Relaxed structures from a DFT study of F on O's site next to F on O's site in Y2O3 (Ia-3)

They can include metastable forms and reference structures, such as a clean host or a free molecule. Learned potentials proposed many of the starting structures, and made any amorphous part.

A periodic cell (F2O94Y64, charge -1, net moment 1 μB), relaxed in DD-r2SCAN (26.7% exact exchange):
160
Lattice="0 -10.5661 -10.5661 10.5661 0 10.5661 -10.5661 -10.5661 0" pbc="T T T"
F -9.384 -20.065 -9.365
O -1.543 -11.803 -9.416
O -4.14 -14.243 -9.297
O -6.571 -17.031 -8.962
Y -8.019 -18.601 -8.018
Y -4.96 -15.86 -7.924
Y -2.641 -13.195 -7.925
Y -0.366 -10.45 -7.937
O -6.554 -14.695 -6.889
O -4.015 -11.722 -6.89
O 1.23 -9.44 -6.755
O -6.475 -19.573 -6.567
O -4.137 -17.456 -6.553
O -1.147 -12.143 -6.574
O -8.964 -17.145 -6.463
O -1.615 -9.285 -6.46
O -3.679 -14.58 -6.448
Y -5.285 -13.209 -5.633
Y 0 -7.912 -5.605
Y -2.646 -16.19 -5.277
Y -7.93 -15.519 -5.298
Y -2.638 -10.912 -5.285
Y 2.63 -10.217 -5.236
Y -5.3 -18.498 -4.95
Y 0.023 -13.194 -4.976
O -3.681 -19.86 -4.129
O -6.889 -17.114 -4.129
O -1.593 -14.575 -4.139
O 1.574 -11.808 -4.099
O -3.671 -9.3 -4.131
O -1.158 -17.449 -4.016
O -6.452 -14.238 -4.041
O -4.129 -12.169 -4.02
O 1.147 -8.936 -3.966
O -1.162 -6.877 -4.009
O -4.018 -17.013 -3.688
O -9.307 -14.692 -3.69
O 1.27 -14.676 -3.681
O -1.272 -11.721 -3.687
O 4.012 -9.376 -3.656
Y -5.634 -15.843 -2.655
Y 2.653 -13.191 -2.656
Y 5.623 -10.56 -2.651
Y -2.631 -18.483 -2.626
Y -0.337 -15.856 -2.634
Y -7.929 -13.198 -2.648
Y -2.65 -13.206 -2.633
Y -4.942 -10.577 -2.629
Y 0.335 -10.56 -2.627
Y -2.64 -7.928 -2.643
Y 2.638 -7.9 -2.612
Y -0.338 -5.295 -2.643
O -1.251 -19.987 -1.59
O 1.275 -17.013 -1.604
O -4.028 -14.7 -1.599
O -6.567 -11.711 -1.588
O 4.02 -11.713 -1.6
O -1.266 -9.402 -1.594
O 1.272 -6.417 -1.585
O -6.924 -14.583 -1.254
O -1.151 -14.245 -1.274
O 1.161 -12.165 -1.265
O -4.117 -8.966 -1.274
O 6.44 -8.967 -1.271
O 4.14 -6.866 -1.253
O -1.172 -3.697 -1.277
O -1.577 -17.129 -1.15
O 3.68 -14.571 -1.154
O -9.418 -12.135 -1.204
O -1.607 -6.549 -1.152
O -3.693 -11.841 -1.145
O 6.885 -11.836 -1.148
O 1.603 -9.293 -1.138
Y 0.056 -18.56 -0.297
Y -5.35 -13.27 -0.29
Y 5.277 -13.204 -0.345
Y 0.017 -7.904 -0.336
Y 2.641 -16.183 0.002
Y -2.621 -15.503 -0.006
Y 2.639 -10.915 0.002
Y -7.92 -10.817 -0.019
Y -2.634 -10.23 -0.007
Y 7.905 -10.201 0.005
Y -2.668 -4.95 -0.001
Y 2.716 -5.581 0.06
Y 0.011 -13.207 0.342
Y -5.262 -7.904 0.329
Y -0.066 -2.699 0.295
Y 5.267 -7.935 0.353
O -6.759 -9.29 1.112
O 6.855 -6.524 1.137
O 1.486 -4.032 1.108
O 1.139 -17.369 1.25
O 1.618 -14.559 1.156
O -4.024 -14.187 1.248
O -1.577 -11.821 1.151
O 3.665 -9.325 1.16
O -3.679 -6.54 1.166
O 4.124 -12.177 1.269
O -6.498 -12.083 1.29
O -1.142 -8.948 1.27
O 9.252 -8.89 1.262
O 1.168 -6.881 1.281
O -1.239 -14.686 1.596
O 1.271 -11.719 1.607
O -3.971 -9.403 1.605
O 6.51 -9.409 1.609
O 4.022 -6.54 1.65
O -1.31 -4.132 1.595
F 1.253 -1.36 1.688
Y 2.8 -2.887 2.531
Y 0.346 -15.846 2.642
Y -2.614 -13.203 2.641
Y 2.638 -13.207 2.643
Y -0.34 -10.559 2.637
Y 4.925 -10.571 2.643
Y -5.579 -10.541 2.623
Y -2.634 -7.92 2.641
Y 2.633 -7.942 2.649
Y 7.867 -7.883 2.647
Y 0.318 -5.297 2.64
Y 5.586 -5.216 2.56
O -4.013 -11.728 3.691
O 1.261 -9.425 3.687
O -1.28 -6.435 3.686
O 9.291 -6.432 3.691
O 4.06 -4.139 3.802
O 1.158 -14.248 4.02
O -1.138 -12.15 4.022
O 4.124 -8.981 4.022
O 6.404 -6.849 4.016
O 1.176 -3.727 3.98
O 3.679 -11.84 4.132
O -1.608 -9.294 4.124
O 1.593 -6.559 4.136
O 6.917 -4.011 4.097
Y -0.004 -7.925 4.935
Y 5.349 -2.685 5.017
Y -2.637 -10.902 5.283
Y 2.644 -10.223 5.283
Y 7.909 -5.62 5.272
Y 2.636 -4.941 5.303
Y -0.004 -13.21 5.627
Y 5.288 -7.919 5.615
O 1.592 -11.831 6.441
O 3.701 -6.542 6.424
O 8.957 -4.012 6.44
O 1.154 -8.958 6.514
O 4.15 -3.69 6.59
O 6.473 -1.601 6.571
O -1.265 -11.725 6.886
O 4.026 -9.411 6.874
O 6.555 -6.441 6.892
Y 0.354 -10.552 7.906
Y 2.647 -7.903 7.886
Y 4.946 -5.286 7.932
Y 7.927 -2.635 7.927
O 6.55 -4.124 8.967
O 1.669 -9.302 9.254
O 4.133 -6.877 9.292

A periodic cell (F2O94Y64, charge +2), relaxed in r2SCAN:
160
Lattice="0 -10.6089 -10.6089 10.6089 0 10.6089 -10.6089 -10.6089 0" pbc="T T T"
O -1.614 -11.884 -9.446
O -4.142 -14.298 -9.321
O -6.582 -17.058 -8.988
Y -7.959 -18.57 -7.951
Y -4.943 -15.941 -7.981
Y -2.634 -13.259 -7.976
Y -0.326 -10.602 -7.976
O -6.564 -14.702 -6.925
O 1.27 -9.443 -6.909
O -4.099 -11.783 -6.812
O -6.468 -19.608 -6.576
O -4.143 -17.519 -6.578
O -1.173 -12.197 -6.586
O -9 -17.176 -6.458
O -3.686 -14.649 -6.453
O -1.609 -9.326 -6.463
Y -5.276 -13.396 -5.711
Y 0.013 -7.947 -5.642
Y -2.642 -16.28 -5.294
Y -7.966 -15.571 -5.302
Y -2.598 -10.895 -5.347
Y 2.651 -10.268 -5.302
Y -5.306 -18.571 -4.959
Y -0.002 -13.263 -4.967
O -3.697 -19.946 -4.144
O -6.909 -17.169 -4.145
O -1.631 -14.629 -4.13
O 1.584 -11.883 -4.141
O -3.724 -9.397 -4.121
O -1.154 -17.523 -4.033
O -6.414 -14.266 -4.047
F -4.182 -12.254 -4.005
O 1.155 -8.997 -4.026
O -1.163 -6.917 -4.029
O -4.026 -17.074 -3.693
O -9.316 -14.751 -3.707
O 1.262 -14.752 -3.698
O -1.328 -11.756 -3.705
O 4.026 -9.448 -3.693
Y -2.654 -18.573 -2.652
Y -0.336 -15.933 -2.657
Y 0.339 -10.601 -2.652
Y 5.645 -10.612 -2.652
Y 2.652 -7.953 -2.654
Y -2.638 -7.947 -2.65
Y -0.339 -5.302 -2.654
Y -5.638 -15.918 -2.649
Y -7.954 -13.257 -2.648
Y -2.562 -13.293 -2.566
Y 2.645 -13.263 -2.648
Y -4.989 -10.517 -2.564
O -1.268 -20.064 -1.612
O 1.274 -17.07 -1.606
O -4.01 -14.739 -1.617
O -6.572 -11.758 -1.614
O 4.025 -11.769 -1.586
O -1.281 -9.448 -1.607
O 1.277 -6.46 -1.607
O -1.145 -14.31 -1.267
O -9.445 -12.22 -1.288
O 1.144 -12.211 -1.268
O -4.158 -8.979 -1.26
O 6.47 -9.004 -1.272
O 4.152 -6.905 -1.279
O -1.156 -3.7 -1.275
O -1.606 -17.189 -1.16
O -6.902 -14.632 -1.171
O -3.698 -11.865 -1.211
O 6.913 -11.887 -1.156
O 1.608 -9.336 -1.159
O -1.61 -6.578 -1.164
O 3.693 -14.638 -1.148
Y -0.001 -18.567 -0.342
Y -5.303 -13.259 -0.345
Y 5.309 -13.262 -0.342
Y 0.003 -7.953 -0.344
Y 2.655 -16.27 -0.008
Y -2.656 -15.587 0.015
Y -7.958 -10.949 0.005
Y 2.649 -10.944 -0.006
Y -2.645 -10.257 0.011
Y 7.967 -10.268 -0.017
Y 2.653 -5.644 -0.002
Y -2.647 -4.957 -0.007
Y -0.016 -13.251 0.347
Y 5.306 -7.941 0.325
Y 0.005 -2.655 0.338
Y -5.311 -7.949 0.365
O 1.599 -14.646 1.142
O -1.616 -11.885 1.15
O -6.917 -9.329 1.16
O 3.716 -9.334 1.156
O -3.695 -6.574 1.162
O 6.912 -6.584 1.158
O 1.606 -4.031 1.154
O 1.156 -17.518 1.278
O -4.148 -14.311 1.268
O -6.462 -12.215 1.269
O 4.155 -12.213 1.332
O -1.158 -9.004 1.274
O 9.451 -9 1.274
O 1.168 -6.92 1.275
O -1.276 -14.758 1.604
O 1.28 -11.782 1.62
O 6.592 -9.458 1.611
O -4.031 -9.448 1.607
O 4.03 -6.47 1.608
O -1.279 -4.134 1.618
O 1.273 -1.158 1.6
Y 2.6 -13.336 2.551
Y 5.012 -10.555 2.597
Y 2.651 -7.952 2.644
Y 7.968 -7.936 2.641
Y 0.349 -5.304 2.649
Y 0.326 -15.93 2.652
Y -2.663 -13.266 2.659
Y -5.65 -10.611 2.658
Y -0.353 -10.61 2.658
Y -2.651 -7.963 2.654
Y 5.64 -5.303 2.657
Y 2.655 -2.653 2.652
O -4.032 -11.771 3.697
O 1.274 -9.454 3.702
O -1.273 -6.464 3.695
O 9.331 -6.464 3.699
O 4.025 -4.146 3.697
O 1.177 -14.299 4.009
O -1.159 -12.223 4.025
O 4.142 -9.082 4.042
O 6.455 -6.933 4.026
O 1.149 -3.693 4.03
O -1.608 -9.337 4.143
O 1.615 -6.585 4.14
O 6.907 -4.037 4.146
O 3.691 -1.275 4.147
F 3.651 -11.908 4.175
Y -0.014 -7.944 4.945
Y 5.3 -2.652 4.965
Y -2.656 -10.956 5.307
Y 7.951 -5.648 5.307
Y 2.65 -4.958 5.304
Y 2.586 -10.178 5.365
Y -0.003 -13.26 5.639
Y 5.304 -7.96 5.648
O 1.645 -11.877 6.427
O 3.698 -6.586 6.457
O 9.009 -4.033 6.458
O 1.157 -8.988 6.579
O 4.138 -3.697 6.586
O 6.465 -1.61 6.582
O -1.26 -11.775 6.908
O 4.017 -9.439 6.933
O 6.574 -6.485 6.909
Y 0.339 -10.612 7.966
Y 2.648 -7.933 7.976
Y 4.962 -5.301 7.956
Y 7.958 -2.653 7.953
O 6.576 -4.144 9.005
O 4.144 -6.912 9.341
O 1.608 -9.333 9.447

A periodic cell (F2O94Y64), relaxed in r2SCAN:
160
Lattice="0 -10.6089 -10.6089 10.6089 0 10.6089 -10.6089 -10.6089 0" pbc="T T T"
O -1.604 -11.883 -9.448
O -4.145 -14.309 -9.336
O -6.589 -17.093 -8.99
Y -4.955 -15.917 -7.958
Y -2.652 -13.262 -7.956
Y -0.338 -10.618 -7.96
Y -7.98 -18.563 -7.92
O -6.579 -14.763 -6.926
O -4.03 -11.767 -6.907
O 1.258 -9.452 -6.89
O -4.143 -17.532 -6.584
O -1.165 -12.214 -6.57
O -6.468 -19.607 -6.546
O -3.697 -14.643 -6.464
O -9.022 -17.181 -6.447
O -1.634 -9.33 -6.441
Y 0.002 -7.962 -5.659
Y -5.316 -13.254 -5.645
Y -2.649 -16.26 -5.305
Y -7.956 -15.572 -5.311
Y -2.666 -10.958 -5.291
Y 2.651 -10.264 -5.293
Y -5.305 -18.566 -4.951
Y 0.003 -13.264 -4.959
O -3.699 -19.943 -4.143
O -6.917 -17.193 -4.144
O -1.603 -14.642 -4.138
O 1.604 -11.882 -4.142
O -3.744 -9.346 -4.058
O -1.153 -17.524 -4.028
O -6.463 -14.328 -4.044
O -4.135 -12.246 -4.019
O 1.146 -8.998 -4.023
O -1.131 -6.889 -4.048
O -4.026 -17.07 -3.699
O -9.343 -14.771 -3.718
O 1.282 -14.758 -3.695
O -1.275 -11.766 -3.692
O 4.024 -9.45 -3.684
Y -5.65 -15.92 -2.654
Y -0.328 -15.925 -2.652
Y -7.961 -13.276 -2.673
Y 2.657 -13.256 -2.653
Y -5.044 -10.684 -2.67
Y 0.348 -10.614 -2.651
Y 2.649 -7.955 -2.651
Y -2.547 -7.918 -2.742
Y -2.653 -18.566 -2.65
Y -2.642 -13.262 -2.648
Y 5.649 -10.604 -2.649
Y -0.332 -5.277 -2.646
O -1.297 -20.06 -1.612
O 1.304 -17.092 -1.604
O -4.021 -14.75 -1.606
O -6.55 -11.938 -1.639
O 4.029 -11.757 -1.611
O -1.284 -9.453 -1.61
O 1.268 -6.464 -1.606
O -1.148 -14.307 -1.272
O -9.427 -12.21 -1.286
O 1.158 -12.217 -1.274
F -6.396 -9.389 -1.299
O 6.46 -8.997 -1.272
O 4.142 -6.928 -1.276
O -1.153 -3.689 -1.272
O -1.606 -17.182 -1.164
O -6.913 -14.682 -1.163
O 3.691 -14.604 -1.158
O 6.913 -11.878 -1.157
O -3.712 -11.825 -1.163
O 1.599 -9.333 -1.154
F -3.972 -8.875 -1.238
O -1.609 -6.582 -1.179
Y -0.014 -18.563 -0.33
Y -5.311 -13.293 -0.346
Y 5.306 -13.252 -0.344
Y 0.005 -7.952 -0.341
Y -7.883 -10.91 -0.064
Y 2.648 -16.23 0
Y -2.645 -15.571 0.001
Y 2.654 -10.95 0.001
Y -2.586 -10.306 0.041
Y 7.954 -10.264 0.001
Y 2.651 -5.655 0.001
Y -2.658 -4.966 0.001
Y 0.012 -13.267 0.345
Y 5.302 -7.959 0.345
Y 0.02 -2.633 0.339
Y -5.424 -7.97 0.37
O -3.72 -6.599 1.142
O 1.603 -14.633 1.157
O -1.597 -11.888 1.163
O 3.692 -9.333 1.159
O 6.915 -6.581 1.154
O 1.611 -4.027 1.16
O 1.154 -17.509 1.284
O -4.136 -14.314 1.281
O -6.449 -12.208 1.265
O 4.148 -12.212 1.267
O -6.97 -9.34 1.288
O -1.155 -9.013 1.279
O 9.445 -9.003 1.288
O 1.15 -6.909 1.275
O -4.051 -9.466 1.534
O -1.275 -14.749 1.611
O 1.275 -11.766 1.608
O 6.576 -9.45 1.611
O 4.031 -6.46 1.607
O -1.274 -4.145 1.606
O 1.29 -1.141 1.593
Y 2.656 -13.266 2.644
Y -2.661 -7.957 2.643
Y 7.955 -7.96 2.647
Y 5.644 -5.302 2.644
Y 2.65 -2.64 2.64
Y 0.339 -15.909 2.654
Y -2.657 -13.263 2.657
Y -5.662 -10.608 2.666
Y -0.332 -10.608 2.672
Y 4.958 -10.607 2.655
Y 2.651 -7.953 2.656
Y 0.344 -5.299 2.654
O -4.029 -11.764 3.696
O 1.259 -9.42 3.676
O -1.276 -6.474 3.69
O 9.329 -6.461 3.691
O 4.029 -4.148 3.698
O 1.159 -14.303 4.021
O -1.166 -12.219 4.027
O 4.139 -8.991 4.025
O 6.467 -6.905 4.022
O 1.167 -3.694 4.035
O 3.688 -11.897 4.11
O -1.61 -9.333 4.148
O 1.609 -6.573 4.15
O 6.911 -4.023 4.144
O 3.692 -1.273 4.148
Y 0.019 -7.958 4.975
Y 5.297 -2.649 4.959
Y -2.656 -10.951 5.309
Y 2.617 -10.327 5.265
Y 7.961 -5.625 5.285
Y 2.658 -4.978 5.315
Y -0.01 -13.265 5.638
Y 5.314 -7.945 5.617
O 1.574 -11.9 6.439
O 3.72 -6.632 6.492
O 8.992 -4.027 6.467
O 1.225 -9.006 6.596
O 4.144 -3.701 6.573
O 6.456 -1.61 6.58
O -1.283 -11.765 6.91
O 6.612 -6.466 6.905
Y 0.343 -10.603 7.955
Y 4.978 -5.288 7.955
Y 7.959 -2.642 7.961
Y 2.724 -8.024 8.077
O 6.587 -4.136 9.002
O 4.188 -6.786 9.373
O 1.514 -9.343 9.482

A periodic cell (F2O94Y64, charge -1, net moment 1 μB), relaxed in r2SCAN:
160
Lattice="0 -10.6089 -10.6089 10.6089 0 10.6089 -10.6089 -10.6089 0" pbc="T T T"
O -1.551 -11.852 -9.455
F -9.42 -20.142 -9.4
O -4.161 -14.301 -9.332
O -6.6 -17.1 -8.998
Y -8.051 -18.678 -8.052
Y -4.981 -15.925 -7.956
Y -2.653 -13.248 -7.957
Y -0.369 -10.492 -7.968
O -6.583 -14.757 -6.916
O -4.03 -11.768 -6.918
O 1.237 -9.482 -6.781
O -6.5 -19.657 -6.595
O -4.156 -17.527 -6.582
O -1.151 -12.193 -6.602
O -8.999 -17.218 -6.488
O -3.695 -14.637 -6.472
O -1.622 -9.322 -6.485
Y -5.307 -13.263 -5.655
Y 0.001 -7.944 -5.627
Y -2.657 -16.254 -5.298
Y -7.963 -15.583 -5.32
Y -2.649 -10.956 -5.306
Y 2.641 -10.261 -5.257
Y -5.321 -18.574 -4.972
Y 0.023 -13.248 -4.998
O -1.6 -14.632 -4.158
O -3.686 -9.336 -4.151
O -3.696 -19.938 -4.147
O -6.916 -17.185 -4.148
O -6.476 -14.296 -4.054
O 1.581 -11.859 -4.12
O -1.16 -17.52 -4.03
O -4.147 -12.219 -4.034
O 1.15 -8.973 -3.981
O -1.164 -6.905 -4.023
O -4.032 -17.079 -3.702
O -9.342 -14.754 -3.704
O 1.277 -14.738 -3.695
O -1.278 -11.766 -3.702
O 4.026 -9.417 -3.672
Y -5.656 -15.907 -2.666
Y -7.961 -13.253 -2.658
Y 2.663 -13.244 -2.666
Y 5.644 -10.602 -2.661
Y -2.65 -7.96 -2.654
Y -0.338 -5.316 -2.653
Y -2.642 -18.557 -2.637
Y -0.337 -15.92 -2.645
Y -2.66 -13.26 -2.645
Y -4.962 -10.619 -2.641
Y 0.336 -10.603 -2.638
Y 2.648 -7.932 -2.623
O -1.258 -20.069 -1.596
O 1.282 -17.081 -1.61
O -4.043 -14.76 -1.606
O -6.594 -11.755 -1.594
O 4.034 -11.757 -1.606
O -1.273 -9.442 -1.601
O 1.279 -6.441 -1.593
O -6.949 -14.64 -1.252
O -1.155 -14.303 -1.282
O 1.163 -12.214 -1.272
O -4.136 -9.002 -1.281
O 6.464 -9.001 -1.278
O 4.158 -6.894 -1.26
O -1.175 -3.712 -1.284
O -1.584 -17.2 -1.152
O 3.695 -14.628 -1.156
O -9.457 -12.185 -1.212
O 6.913 -11.886 -1.15
O -1.614 -6.577 -1.155
O -3.707 -11.89 -1.148
O 1.61 -9.328 -1.141
Y 0.056 -18.634 -0.299
Y -5.369 -13.321 -0.295
Y 5.298 -13.257 -0.345
Y 0.016 -7.937 -0.337
Y 2.652 -16.248 0.002
Y -2.632 -15.567 -0.007
Y 2.649 -10.958 0.002
Y -7.953 -10.863 -0.019
Y -2.644 -10.272 -0.008
Y 7.936 -10.242 0.005
Y -2.68 -4.971 -0.001
Y 2.724 -5.605 0.059
Y 0.011 -13.26 0.342
Y -5.283 -7.937 0.329
Y -0.068 -2.71 0.295
Y 5.288 -7.966 0.353
O -6.784 -9.329 1.113
O 6.883 -6.552 1.141
O 1.492 -4.047 1.11
O 1.625 -14.616 1.159
O -1.583 -11.871 1.152
O 3.68 -9.359 1.163
O -3.694 -6.568 1.169
O 1.142 -17.438 1.256
O -4.047 -14.245 1.254
O 4.143 -12.225 1.277
O -6.523 -12.137 1.3
O -1.144 -8.984 1.277
O 9.291 -8.925 1.268
O 1.171 -6.91 1.287
O -1.247 -14.748 1.601
O 1.278 -11.765 1.614
O -3.983 -9.444 1.611
O 6.537 -9.448 1.616
O -1.318 -4.15 1.602
O 4.036 -6.558 1.655
F 1.259 -1.361 1.694
Y 2.811 -2.897 2.544
Y -5.599 -10.586 2.633
Y -0.34 -10.602 2.647
Y 5.612 -5.238 2.574
Y 0.345 -15.91 2.653
Y -2.626 -13.256 2.65
Y 2.648 -13.26 2.654
Y 4.946 -10.613 2.654
Y -2.645 -7.952 2.652
Y 2.644 -7.973 2.66
Y 7.898 -7.915 2.658
Y 0.318 -5.318 2.65
O -4.027 -11.774 3.708
O 1.268 -9.465 3.701
O -1.288 -6.458 3.701
O 9.326 -6.456 3.707
O 4.076 -4.154 3.817
O 1.161 -14.306 4.035
O -1.141 -12.199 4.036
O 4.142 -9.016 4.037
O 6.427 -6.876 4.031
O 1.178 -3.744 3.996
O -1.614 -9.329 4.143
O 6.949 -4.027 4.11
O 3.693 -11.89 4.152
O 1.6 -6.588 4.155
Y -0.004 -7.957 4.956
Y 5.376 -2.701 5.043
Y -2.648 -10.945 5.305
Y 2.655 -10.265 5.305
Y 7.942 -5.642 5.294
Y 2.646 -4.961 5.325
Y -0.004 -13.263 5.649
Y 5.31 -7.951 5.638
O 3.717 -6.57 6.447
O 1.599 -11.881 6.466
O 1.157 -8.994 6.542
O 8.993 -4.026 6.464
O 4.167 -3.704 6.618
O 6.496 -1.604 6.6
O -1.272 -11.77 6.914
O 4.04 -9.451 6.902
O 6.584 -6.466 6.921
Y 0.355 -10.595 7.938
Y 2.658 -7.935 7.917
Y 4.967 -5.307 7.964
Y 7.958 -2.646 7.959
O 6.578 -4.143 9.003
O 1.677 -9.339 9.293
O 4.151 -6.905 9.328
